Relaxed surfaces of ThNiBeC (P4/nmm)

Miller indices refer to the conventional cell with roughly a = 3.7 Å, c = 8.0 Å. A slab's termination, or an adsorbate's site, needn't be the most stable one. Unless it was free, the lattice is the bulk crystal's, which may come from another functional.

A (110) slab (12 Be, 12 C, 12 Ni and 12 Th atoms), relaxed in RPBE:
48
Lattice="5.382 0 0 0 16.119 0 0 0 23.693" pbc="T T F"
Ni 1.345 0 7.981
Ni 4.036 0 7.981
Be 0 1.353 9.062
Be 2.691 14.766 9.062
Th 2.691 2.789 9.164
Th 0 13.33 9.164
C 0 3.07 9.279
C 2.691 5.239 9.27
Th 0 5.471 9.304
Be 2.691 6.966 9.32
Be 0 9.153 9.32
Th 2.691 10.648 9.304
C 0 10.88 9.27
C 2.691 13.049 9.279
Ni 1.345 0 10.386
Ni 4.036 0 10.386
Ni 1.345 8.059 10.649
Ni 4.036 8.059 10.649
Be 2.691 1.155 11.717
Be 0 14.964 11.717
Th 0 2.639 11.791
C 2.691 2.9 11.787
C 0 13.219 11.787
Th 2.691 13.48 11.791
C 0 5.159 11.906
Th 2.691 5.421 11.902
Th 0 10.698 11.902
C 2.691 10.96 11.906
Be 0 6.905 11.976
Be 2.691 9.214 11.976
Ni 1.345 0 13.044
Ni 4.036 0 13.044
Ni 1.345 8.059 13.307
Ni 4.036 8.059 13.307
Be 0 1.094 14.373
Th 2.691 2.588 14.389
C 0 2.82 14.423
C 2.691 4.99 14.414
C 0 11.129 14.414
C 2.691 13.299 14.423
Th 0 13.531 14.389
Be 2.691 15.025 14.373
Th 0 5.27 14.529
Th 2.691 10.849 14.529
Be 2.691 6.707 14.631
Be 0 9.412 14.631
Ni 1.345 8.059 15.712
Ni 4.036 8.059 15.712

A (110) slab with C added as an adsorbate (12 Be, 13 C, 12 Ni and 12 Th atoms), relaxed in RPBE with the first 30 atoms held:
49
Lattice="5.382 0 0 0 16.119 0 0 0 23.693" pbc="T T F"
Ni 1.345 0 6.731
Ni 4.036 0 6.731
Be 0 1.353 7.812
Be 2.691 14.766 7.812
Th 2.691 2.789 7.914
Th 0 13.33 7.914
C 0 3.07 8.029
C 2.691 5.239 8.02
C 0 10.88 8.02
C 2.691 13.049 8.029
Th 0 5.471 8.054
Be 2.691 6.966 8.07
Be 0 9.153 8.07
Th 2.691 10.648 8.054
Ni 1.345 0 9.136
Ni 4.036 0 9.136
Ni 1.345 8.059 9.399
Ni 4.036 8.059 9.399
Be 2.691 1.155 10.467
Th 0 2.639 10.541
C 2.691 2.9 10.537
C 0 13.219 10.537
Th 2.691 13.48 10.541
Be 0 14.964 10.467
C 0 5.159 10.656
Th 2.691 5.421 10.652
Be 0 6.905 10.726
Be 2.691 9.214 10.726
Th 0 10.698 10.652
C 2.691 10.96 10.656
Ni 1.383 16.078 11.757
Ni 3.999 16.078 11.757
Ni 1.358 8.067 12.039
Ni 4.024 8.067 12.039
Th 2.691 2.644 13.122
Be 2.691 14.962 13.144
C 2.691 5.055 13.157
C 0 11.042 13.154
C 2.691 13.229 13.18
Th 0 13.415 13.157
Th 0 5.591 13.319
Th 2.691 10.795 13.281
Be 0 0.284 13.357
C 0 3.186 13.448
Be 2.691 6.762 13.376
Be 0 9.332 13.371
C 0 1.888 13.603
Ni 1.366 8.073 14.505
Ni 4.016 8.073 14.505

A (110) slab with C added as an adsorbate (12 Be, 13 C, 12 Ni and 12 Th atoms), relaxed in RPBE with the first 30 atoms held:
49
Lattice="5.382 0 0 0 16.119 0 0 0 23.693" pbc="T T F"
Ni 1.345 0 6.731
Ni 4.036 0 6.731
Be 0 1.353 7.812
Be 2.691 14.766 7.812
Th 2.691 2.789 7.914
Th 0 13.33 7.914
C 0 3.07 8.029
C 2.691 5.239 8.02
C 0 10.88 8.02
C 2.691 13.049 8.029
Th 0 5.471 8.054
Be 2.691 6.966 8.07
Be 0 9.153 8.07
Th 2.691 10.648 8.054
Ni 1.345 0 9.136
Ni 4.036 0 9.136
Ni 1.345 8.059 9.399
Ni 4.036 8.059 9.399
Be 2.691 1.155 10.467
Th 0 2.639 10.541
C 2.691 2.9 10.537
C 0 13.219 10.537
Th 2.691 13.48 10.541
Be 0 14.964 10.467
C 0 5.159 10.656
Th 2.691 5.421 10.652
Be 0 6.905 10.726
Be 2.691 9.214 10.726
Th 0 10.698 10.652
C 2.691 10.96 10.656
Ni 1.344 0.001 11.664
Ni 4.035 0 11.816
Ni 1.345 8.06 12.055
Ni 4.037 8.06 12.058
Th 2.695 2.576 13.173
C 5.292 2.866 13.162
C 2.65 5.001 13.159
C 0.042 11.12 13.158
C 2.783 13.254 13.163
Th 0 13.543 13.17
Be 0.113 1.15 13.328
Th 5.37 5.27 13.281
Th 2.704 10.85 13.281
Be 2.587 14.97 13.333
Be 2.677 6.706 13.386
Be 0.015 9.415 13.386
C 1.361 0.01 13.516
Ni 1.347 8.061 14.461
Ni 4.037 8.061 14.45

A (110) slab with C added as an adsorbate (12 Be, 13 C, 12 Ni and 12 Th atoms), relaxed in RPBE with the first 30 atoms held:
49
Lattice="5.382 0 0 0 16.119 0 0 0 23.693" pbc="T T F"
Ni 1.345 0 6.731
Ni 4.036 0 6.731
Be 0 1.353 7.812
Be 2.691 14.766 7.812
Th 2.691 2.789 7.914
Th 0 13.33 7.914
C 0 3.07 8.029
C 2.691 5.239 8.02
C 0 10.88 8.02
C 2.691 13.049 8.029
Th 0 5.471 8.054
Be 2.691 6.966 8.07
Be 0 9.153 8.07
Th 2.691 10.648 8.054
Ni 1.345 0 9.136
Ni 4.036 0 9.136
Ni 1.345 8.059 9.399
Ni 4.036 8.059 9.399
Be 2.691 1.155 10.467
Th 0 2.639 10.541
C 2.691 2.9 10.537
C 0 13.219 10.537
Th 2.691 13.48 10.541
Be 0 14.964 10.467
C 0 5.159 10.656
Th 2.691 5.421 10.652
Be 0 6.905 10.726
Be 2.691 9.214 10.726
Th 0 10.698 10.652
C 2.691 10.96 10.656
Ni 1.337 0.009 11.773
Ni 4.028 16.115 11.757
Ni 1.352 8.121 12.004
Ni 4.075 8.055 12.157
Be 5.345 1.018 13.122
Th 2.652 2.548 13.129
Th 0.015 13.572 13.143
Be 2.698 15.1 13.128
C 5.308 2.732 13.164
C 2.602 4.973 13.182
C 0.004 11.197 13.175
C 2.71 13.391 13.16
Th 5.304 5.113 13.312
Th 2.729 10.926 13.274
Be 2.499 6.7 13.521
Be 0.122 9.502 13.514
C 1.75 8.429 13.858
Ni 0.209 7.501 14.24
Ni 3.438 8.411 14.594

A (110) slab with O added as an adsorbate (12 Be, 12 C, 12 Ni, 1 O and 12 Th atoms), relaxed in RPBE with the first 30 atoms held:
49
Lattice="5.382 0 0 0 16.119 0 0 0 23.693" pbc="T T F"
Ni 1.345 0 6.731
Ni 4.036 0 6.731
Be 0 1.353 7.812
Be 2.691 14.766 7.812
Th 2.691 2.789 7.914
Th 0 13.33 7.914
C 0 3.07 8.029
C 2.691 5.239 8.02
C 0 10.88 8.02
C 2.691 13.049 8.029
Th 0 5.471 8.054
Be 2.691 6.966 8.07
Be 0 9.153 8.07
Th 2.691 10.648 8.054
Ni 1.345 0 9.136
Ni 4.036 0 9.136
Ni 1.345 8.059 9.399
Ni 4.036 8.059 9.399
Be 2.691 1.155 10.467
Th 0 2.639 10.541
C 2.691 2.9 10.537
C 0 13.219 10.537
Th 2.691 13.48 10.541
Be 0 14.964 10.467
C 0 5.159 10.656
Th 2.691 5.421 10.652
Be 0 6.905 10.726
Be 2.691 9.214 10.726
Th 0 10.698 10.652
C 2.691 10.96 10.656
Ni 4.037 0 11.627
Ni 1.345 0 11.77
Ni 1.345 8.06 12.061
Ni 4.037 8.06 12.062
Th 2.687 2.496 13.143
Th 0.004 13.623 13.143
C 5.324 2.755 13.163
C 2.655 4.943 13.168
C 0.036 11.176 13.168
C 2.749 13.365 13.163
Be 5.275 0.943 13.283
Th 5.377 5.191 13.283
Th 2.696 10.928 13.283
Be 2.798 15.176 13.283
Be 2.679 6.658 13.397
Be 0.012 9.461 13.397
O 4.037 0 13.708
Ni 1.345 8.059 14.441
Ni 4.036 8.06 14.436
